Relaxed structures from a DFT study of these cases:
- Cu on Zr's site in ZrC (Fm-3m)
- Cu on C's site in ZrC (Fm-3m)
- interstitial Cu in ZrC (Fm-3m)
- dissolved Cu in ZrC (Fm-3m)
- Cu migration by the interstitial mechanism in ZrC (Fm-3m)
- Cu migration by the vacancy mechanism in ZrC (Fm-3m)
- a neutral C vacancy in ZrC (Fm-3m)

They can include metastable forms and reference structures, such as a clean host or a free molecule. Learned potentials proposed many of the starting structures, and made any amorphous part.

The perfect supercell (64 C and 64 Zr atoms), relaxed in r2SCAN:
128
Lattice="0 9.4237 9.4237 9.4237 0 9.4237 9.4237 9.4237 0" pbc="T T T"
C 2.352 2.356 2.355
Zr 4.708 2.356 2.355
C 4.708 4.712 2.355
Zr 7.064 4.712 2.355
C 7.064 7.067 2.355
Zr 9.42 7.067 2.355
C 9.42 9.423 2.355
Zr 11.776 9.423 2.355
C 4.708 2.356 4.711
Zr 7.064 2.356 4.711
C 2.352 4.712 4.711
Zr 4.708 4.712 4.711
C 7.064 4.712 4.711
Zr 9.42 4.712 4.711
C 4.708 7.067 4.711
Zr 7.064 7.067 4.711
C 9.42 7.067 4.711
Zr 11.776 7.067 4.711
C 7.064 9.423 4.711
Zr 9.42 9.423 4.711
C 11.776 9.423 4.711
Zr 14.132 9.423 4.711
C 9.42 11.779 4.711
Zr 11.776 11.779 4.711
C 7.064 2.356 7.067
Zr 9.42 2.356 7.067
C 4.708 4.712 7.067
Zr 7.064 4.712 7.067
C 9.42 4.712 7.067
Zr 11.776 4.712 7.067
C 2.352 7.068 7.067
Zr 4.708 7.067 7.067
C 7.064 7.067 7.067
Zr 9.42 7.067 7.067
C 11.776 7.067 7.067
Zr 14.132 7.068 7.067
C 4.708 9.423 7.067
Zr 7.064 9.423 7.067
C 9.42 9.423 7.067
Zr 11.776 9.423 7.067
C 14.132 9.423 7.067
Zr 16.488 9.423 7.067
C 7.064 11.779 7.067
Zr 9.42 11.779 7.067
C 11.776 11.779 7.067
Zr 14.132 11.779 7.067
C 9.42 14.135 7.067
Zr 11.776 14.135 7.067
C 9.42 2.356 9.423
Zr 11.776 2.356 9.423
C 7.064 4.712 9.423
Zr 9.42 4.712 9.423
C 11.776 4.712 9.423
Zr 14.132 4.712 9.423
C 4.708 7.068 9.423
Zr 7.064 7.067 9.423
C 9.42 7.067 9.423
Zr 11.776 7.067 9.423
C 14.132 7.068 9.423
Zr 16.488 7.067 9.423
C 2.352 9.423 9.423
Zr 4.708 9.423 9.423
C 7.064 9.423 9.423
Zr 9.42 9.423 9.423
C 11.776 9.423 9.423
Zr 14.132 9.423 9.423
C 16.488 9.423 9.423
Zr 18.843 9.423 9.423
C 4.708 11.779 9.423
Zr 7.064 11.779 9.423
C 9.42 11.779 9.423
Zr 11.776 11.779 9.423
C 14.132 11.779 9.423
Zr 16.488 11.779 9.423
C 7.064 14.135 9.423
Zr 9.42 14.135 9.423
C 11.776 14.135 9.423
Zr 14.132 14.135 9.423
C 9.42 16.491 9.423
Zr 11.776 16.491 9.423
C 9.42 4.712 11.779
Zr 11.776 4.712 11.779
C 7.064 7.067 11.779
Zr 9.42 7.067 11.779
C 11.776 7.067 11.779
Zr 14.132 7.068 11.779
C 4.708 9.424 11.779
Zr 7.064 9.423 11.779
C 9.42 9.423 11.779
Zr 11.776 9.423 11.779
C 14.132 9.423 11.779
Zr 16.488 9.423 11.779
C 7.064 11.779 11.779
Zr 9.42 11.779 11.779
C 11.776 11.779 11.779
Zr 14.132 11.779 11.779
C 16.488 11.779 11.779
Zr 18.843 11.779 11.779
C 9.42 14.135 11.779
Zr 11.776 14.135 11.779
C 14.132 14.135 11.779
Zr 16.488 14.135 11.779
C 11.776 16.491 11.779
Zr 14.132 16.491 11.779
C 9.42 7.068 14.135
Zr 11.776 7.067 14.135
C 7.064 9.423 14.135
Zr 9.42 9.423 14.135
C 11.776 9.423 14.135
Zr 14.132 9.423 14.135
C 9.42 11.779 14.135
Zr 11.776 11.779 14.135
C 14.132 11.779 14.135
Zr 16.488 11.779 14.135
C 11.776 14.135 14.135
Zr 14.132 14.135 14.135
C 16.488 14.135 14.135
Zr 18.844 14.135 14.135
C 14.132 16.491 14.135
Zr 16.488 16.491 14.135
C 9.42 9.423 16.491
Zr 11.776 9.423 16.491
C 11.776 11.779 16.491
Zr 14.132 11.779 16.491
C 14.132 14.135 16.491
Zr 16.488 14.135 16.491
C 16.488 16.491 16.491
Zr 18.844 16.491 16.491
